Relaxed crystal structures

ScAl2B4 (R-3m), relaxed in r2SCAN:
{"group": "R-3m", "cell": {"a": 3.061, "c": 26.641}, "sites": [["Sc", "3a", 0, 0, 0], ["Al", "6c", 0, 0, 0.1257], ["B", "6c", 0, 0, 0.4014], ["B", "6c", 0, 0, 0.2661]]}

TaAl2B4 (R-3m), relaxed in r2SCAN:
{"group": "R-3m", "cell": {"a": 3.002, "c": 26.794}, "sites": [["Ta", "3a", 0, 0, 0], ["Al", "6c", 0, 0, 0.1271], ["B", "6c", 0, 0, 0.399], ["B", "6c", 0, 0, 0.2668]]}

CdAl2B3 (P-3m1), relaxed in r2SCAN:
{"group": "P-3m1", "cell": {"a": 2.988, "c": 17.854}, "sites": [["Al", "2c", 0, 0, 0.0925], ["Al", "2c", 0, 0, 0.2793], ["Cd", "2d", "1/3", "2/3", 0.4211], ["B", "2d", "1/3", "2/3", 0], ["B", "2d", "1/3", "2/3", 0.1822], ["B", "2d", "1/3", "2/3", 0.8158]]}

NaAlB4 (P6/mmm), relaxed in r2SCAN:
{"group": "P6/mmm", "cell": {"a": 3.023, "c": 7.404}, "sites": [["Na", "1a", 0, 0, 0], ["Al", "1b", 0, 0, 0.5], ["B", "4h", "1/3", "2/3", 0.2907]]}

GaAl3B5 (P-3m1), relaxed in r2SCAN:
{"group": "P-3m1", "cell": {"a": 2.991, "c": 23.05}, "sites": [["Al", "2c", 0, 0, 0.0711], ["Al", "2c", 0, 0, 0.2135], ["Al", "2c", 0, 0, 0.3571], ["Ga", "2d", "1/3", "2/3", 0.4512], ["B", "2d", "1/3", "2/3", 0.0002], ["B", "2d", "1/3", "2/3", 0.1413], ["B", "2d", "1/3", "2/3", 0.8585], ["B", "2d", "1/3", "2/3", 0.2825], ["B", "2d", "1/3", "2/3", 0.7156]]}

GaAl3B5 (P-6m2), relaxed in r2SCAN:
{"group": "P-6m2", "cell": {"a": 2.987, "c": 23.311}, "sites": [["Al", "2g", 0, 0, 0.0701], ["Al", "2g", 0, 0, 0.211], ["Al", "2g", 0, 0, 0.3529], ["Ga", "2h", "1/3", "2/3", 0.4446], ["B", "1c", "1/3", "2/3", 0], ["B", "1e", "2/3", "1/3", 0], ["B", "2h", "1/3", "2/3", 0.1396], ["B", "2i", "2/3", "1/3", 0.1397], ["B", "2h", "1/3", "2/3", 0.2787], ["B", "2i", "2/3", "1/3", 0.281]]}

CdAl6B10 (P-6m2), relaxed in r2SCAN:
{"group": "P-6m2", "cell": {"a": 2.993, "c": 21.424}, "sites": [["Al", "2g", 0, 0, 0.0766], ["Al", "2g", 0, 0, 0.2299], ["Al", "2g", 0, 0, 0.385], ["Cd", "1d", "1/3", "2/3", 0.5], ["B", "1c", "1/3", "2/3", 0], ["B", "1e", "2/3", "1/3", 0], ["B", "2h", "1/3", "2/3", 0.1521], ["B", "2i", "2/3", "1/3", 0.1522], ["B", "2h", "1/3", "2/3", 0.3036], ["B", "2i", "2/3", "1/3", 0.3069]]}

CdAl8B14 (P-6m2), relaxed in r2SCAN:
{"group": "P-6m2", "cell": {"a": 2.993, "c": 27.932}, "sites": [["Al", "2g", 0, 0, 0.0585], ["Al", "2g", 0, 0, 0.1757], ["Al", "2g", 0, 0, 0.2934], ["Al", "2g", 0, 0, 0.4124], ["Cd", "1d", "1/3", "2/3", 0.5], ["B", "1c", "1/3", "2/3", 0], ["B", "1e", "2/3", "1/3", 0], ["B", "2h", "1/3", "2/3", 0.1168], ["B", "2i", "2/3", "1/3", 0.1168], ["B", "2h", "1/3", "2/3", 0.2337], ["B", "2i", "2/3", "1/3", 0.2337], ["B", "2h", "1/3", "2/3", 0.3502], ["B", "2i", "2/3", "1/3", 0.3525]]}

CdAl4B7 (P-3m1), relaxed in r2SCAN:
{"group": "P-3m1", "cell": {"a": 2.993, "c": 30.75}, "sites": [["Al", "2c", 0, 0, 0.0531], ["Al", "2c", 0, 0, 0.1593], ["Al", "2c", 0, 0, 0.2661], ["Al", "2c", 0, 0, 0.374], ["Cd", "2d", "1/3", "2/3", 0.4553], ["B", "2d", "1/3", "2/3", 0.0001], ["B", "2d", "1/3", "2/3", 0.106], ["B", "2d", "1/3", "2/3", 0.8943], ["B", "2d", "1/3", "2/3", 0.2119], ["B", "2d", "1/3", "2/3", 0.7881], ["B", "2d", "1/3", "2/3", 0.3174], ["B", "2d", "1/3", "2/3", 0.6805]]}

HgAl8B14 (P-6m2), relaxed in r2SCAN:
{"group": "P-6m2", "cell": {"a": 2.999, "c": 27.746}, "sites": [["Al", "2g", 0, 0, 0.0589], ["Al", "2g", 0, 0, 0.1769], ["Al", "2g", 0, 0, 0.2955], ["Al", "2g", 0, 0, 0.4148], ["Hg", "1d", "1/3", "2/3", 0.5], ["B", "1c", "1/3", "2/3", 0], ["B", "1e", "2/3", "1/3", 0], ["B", "2h", "1/3", "2/3", 0.1177], ["B", "2i", "2/3", "1/3", 0.1175], ["B", "2h", "1/3", "2/3", 0.2354], ["B", "2i", "2/3", "1/3", 0.2353], ["B", "2h", "1/3", "2/3", 0.3523], ["B", "2i", "2/3", "1/3", 0.3558]]}

Cd3Al7B12 (P-6m2), relaxed in r2SCAN:
{"group": "P-6m2", "cell": {"a": 2.992, "c": 30.428}, "sites": [["Al", "1a", 0, 0, 0], ["Al", "2g", 0, 0, 0.1074], ["Al", "2g", 0, 0, 0.2152], ["Al", "2g", 0, 0, 0.3242], ["Cd", "2h", "1/3", "2/3", 0.4068], ["Cd", "1b", 0, 0, 0.5], ["B", "2h", "1/3", "2/3", 0.0535], ["B", "2i", "2/3", "1/3", 0.0534], ["B", "2h", "1/3", "2/3", 0.1605], ["B", "2i", "2/3", "1/3", 0.1605], ["B", "2h", "1/3", "2/3", 0.2673], ["B", "2i", "2/3", "1/3", 0.2687]]}

Cd3Al7B12 (P31m), relaxed in r2SCAN:
{"group": "P31m", "cell": {"a": 5.171, "c": 32.094}, "sites": [["Al", "2b", "1/3", "2/3", 0], ["Al", "1a", 0, 0, 0.0997], ["Al", "2b", "1/3", "2/3", 0.0997], ["Al", "1a", 0, 0, 0.9005], ["Al", "2b", "1/3", "2/3", 0.9004], ["Al", "2b", "1/3", "2/3", 0.1992], ["Al", "2b", "1/3", "2/3", 0.8012], ["Al", "1a", 0, 0, 0.2971], ["Al", "2b", "1/3", "2/3", 0.2989], ["Al", "1a", 0, 0, 0.7034], ["Al", "2b", "1/3", "2/3", 0.7015], ["Al", "3c", 0.3302, 0, 0.3673], ["Cd", "3c", 0.666, 0, 0.446], ["Cd", "3c", 0.3337, 0, 0.5374], ["Cd", "3c", 0.668, 0, 0.6253], ["B", "3c", 0.333, 0, 0.0503], ["B", "3c", 0.6671, 0, 0.0503], ["B", "3c", 0.3327, 0, 0.1497], ["B", "3c", 0.6672, 0, 0.1495], ["B", "3c", 0.3327, 0, 0.2493], ["B", "3c", 0.667, 0, 0.25], ["B", "3c", 0.3331, 0, 0.7502], ["B", "3c", 0.6673, 0, 0.7508], ["B", "3c", 0.3328, 0, 0.8508], ["B", "3c", 0.6673, 0, 0.8504], ["B", "3c", 0.333, 0, 0.9498], ["B", "3c", 0.667, 0, 0.9499]]}

Cd3Al7B12 (P3m1), relaxed in r2SCAN:
{"group": "P3m1", "cell": {"a": 2.992, "c": 60.61}, "sites": [["Al", "1a", 0, 0, 0], ["Al", "1a", 0, 0, 0.0539], ["Al", "1a", 0, 0, 0.1077], ["Al", "1a", 0, 0, 0.1616], ["Al", "1a", 0, 0, 0.2155], ["Al", "1a", 0, 0, 0.2697], ["Al", "1a", 0, 0, 0.3243], ["Al", "1a", 0, 0, 0.9461], ["Al", "1a", 0, 0, 0.8923], ["Al", "1a", 0, 0, 0.8384], ["Al", "1a", 0, 0, 0.7845], ["Al", "1a", 0, 0, 0.7303], ["Al", "1a", 0, 0, 0.6756], ["Al", "1b", "1/3", "2/3", 0.3603], ["Cd", "1c", "2/3", "1/3", 0.4017], ["Cd", "1b", "1/3", "2/3", 0.4483], ["Cd", "1c", "2/3", "1/3", 0.4945], ["Cd", "1b", "1/3", "2/3", 0.5412], ["Cd", "1c", "2/3", "1/3", 0.5883], ["Cd", "1b", "1/3", "2/3", 0.6346], ["B", "1b", "1/3", "2/3", 0.027], ["B", "1c", "2/3", "1/3", 0.0269], ["B", "1b", "1/3", "2/3", 0.0808], ["B", "1c", "2/3", "1/3", 0.0808], ["B", "1b", "1/3", "2/3", 0.1347], ["B", "1c", "2/3", "1/3", 0.1347], ["B", "1b", "1/3", "2/3", 0.1885], ["B", "1c", "2/3", "1/3", 0.1884], ["B", "1b", "1/3", "2/3", 0.2422], ["B", "1c", "2/3", "1/3", 0.2423], ["B", "1b", "1/3", "2/3", 0.2959], ["B", "1c", "2/3", "1/3", 0.2967], ["B", "1b", "1/3", "2/3", 0.973], ["B", "1c", "2/3", "1/3", 0.973], ["B", "1b", "1/3", "2/3", 0.9192], ["B", "1c", "2/3", "1/3", 0.9192], ["B", "1b", "1/3", "2/3", 0.8653], ["B", "1c", "2/3", "1/3", 0.8653], ["B", "1b", "1/3", "2/3", 0.8115], ["B", "1c", "2/3", "1/3", 0.8116], ["B", "1b", "1/3", "2/3", 0.7577], ["B", "1c", "2/3", "1/3", 0.7577], ["B", "1b", "1/3", "2/3", 0.7041], ["B", "1c", "2/3", "1/3", 0.7033]]}
